Relaxed crystal structures

AlSiO2(PO4) (P1), relaxed in r2SCAN:
{"group": "P1", "cell": {"a": 4.733, "b": 4.993, "c": 5.452, "alpha": 89.62, "beta": 89.99, "gamma": 116.31}, "sites": [["Al", "1a", 0.47, 0, 0], ["Si", "1a", 0.0107, 0.4729, 0.68], ["P", "1a", 0.5388, 0.5268, 0.3389], ["O", "1a", 0.4071, 0.282, 0.1495], ["O", "1a", 0.767, 0.1624, 0.7881], ["O", "1a", 0.8612, 0.5602, 0.4323], ["O", "1a", 0.1317, 0.7415, 0.8664], ["O", "1a", 0.316, 0.4348, 0.5648], ["O", "1a", 0.5823, 0.8248, 0.2381]]}

SiBPO6 (P1), relaxed in r2SCAN:
{"group": "P1", "cell": {"a": 4.712, "b": 4.504, "c": 5.096, "alpha": 90.49, "beta": 90.01, "gamma": 119.37}, "sites": [["B", "1a", 0.465, 0, 0], ["Si", "1a", -0.0155, 0.457, 0.6932], ["P", "1a", 0.5213, 0.5412, 0.3258], ["O", "1a", 0.4328, 0.3012, 0.0921], ["O", "1a", 0.7084, 0.1035, 0.8022], ["O", "1a", 0.8357, 0.5996, 0.4623], ["O", "1a", 0.154, 0.7422, 0.9129], ["O", "1a", 0.2468, 0.3822, 0.5321], ["O", "1a", 0.5727, 0.8862, 0.2403]]}

SiBPO6 (C2), relaxed in r2SCAN:
{"group": "I2", "cell": {"a": 4.493, "b": 6.9, "c": 13.52, "beta": 90.21}, "sites": [["Si", "2a", 0, -0.013, 0], ["Si", "2b", 0.5, 0.2652, 0], ["P", "4c", 0.4995, 0.5226, 0.1756], ["B", "4c", -0.012, 0.7608, 0.1685], ["O", "4c", 0.2464, 0.1338, 0.0471], ["O", "4c", 0.8611, 0.862, 0.0883], ["O", "4c", 0.757, 0.6411, 0.2182], ["O", "4c", 0.2392, 0.6371, 0.1327], ["O", "4c", 0.3791, 0.387, 0.2547], ["O", "4c", 0.6325, 0.4053, 0.0875]]}

LiPSO6 (P1), relaxed in r2SCAN:
{"group": "P1", "cell": {"a": 4.424, "b": 5.195, "c": 5.481, "alpha": 88.93, "beta": 91.64, "gamma": 114.33}, "sites": [["Li", "1a", 0.47, 0, 0], ["S", "1a", 0.0249, 0.4504, 0.651], ["P", "1a", 0.5383, 0.5221, 0.3018], ["O", "1a", 0.3854, 0.2992, 0.12], ["O", "1a", 0.8109, 0.1857, 0.7508], ["O", "1a", 0.8857, 0.5002, 0.3978], ["O", "1a", 0.1192, 0.6983, 0.7952], ["O", "1a", 0.3395, 0.4178, 0.564], ["O", "1a", 0.6074, 0.8199, 0.2556]]}

SiBPO6 (P212121), relaxed in r2SCAN:
{"group": "P2_12_12_1", "cell": {"a": 13.527, "b": 4.489, "c": 6.903}, "sites": [["Si", "4a", 0.0048, 0.74, 0.111], ["P", "4a", 0.1743, 0.2522, 0.6349], ["B", "4a", 0.1701, 0.7409, 0.873], ["O", "4a", 0.0468, -0.01, 0.256], ["O", "4a", 0.0901, 0.6125, 0.9761], ["O", "4a", 0.2183, 0.5096, 0.7517], ["O", "4a", 0.1328, 0.9927, 0.7523], ["O", "4a", 0.2531, 0.129, 0.4988], ["O", "4a", 0.0858, 0.3837, 0.5196]]}

SiBPO6 (P212121), relaxed in r2SCAN:
{"group": "P2_12_12_1", "cell": {"a": 13.865, "b": 4.589, "c": 6.372}, "sites": [["Si", "4a", 0.0247, 0.3185, 0.115], ["P", "4a", 0.1546, 0.6881, 0.6293], ["B", "4a", 0.1918, 0.192, 0.8719], ["O", "4a", 0.996, 0.1555, 0.331], ["O", "4a", 0.1329, 0.2646, 0.0452], ["O", "4a", 0.0451, 0.7221, 0.5827], ["O", "4a", 0.1807, 0.8786, 0.8158], ["O", "4a", 0.1714, 0.3676, 0.682], ["O", "4a", 0.2051, 0.7682, 0.4244]]}

BeSiO2(SO4) (P212121), relaxed in r2SCAN:
{"group": "P2_12_12_1", "cell": {"a": 13.97, "b": 4.652, "c": 7.057}, "sites": [["Si", "4a", 0.0062, 0.7268, 0.1168], ["S", "4a", 0.172, 0.246, 0.606], ["Be", "4a", 0.1655, 0.7352, 0.8537], ["O", "4a", 0.0425, 0.9787, 0.2561], ["O", "4a", 0.0828, 0.6232, 0.9711], ["O", "4a", 0.2135, 0.4808, 0.7161], ["O", "4a", 0.1314, 0.0143, 0.7196], ["O", "4a", 0.2419, 0.1314, 0.4721], ["O", "4a", 0.0894, 0.3802, 0.4957]]}
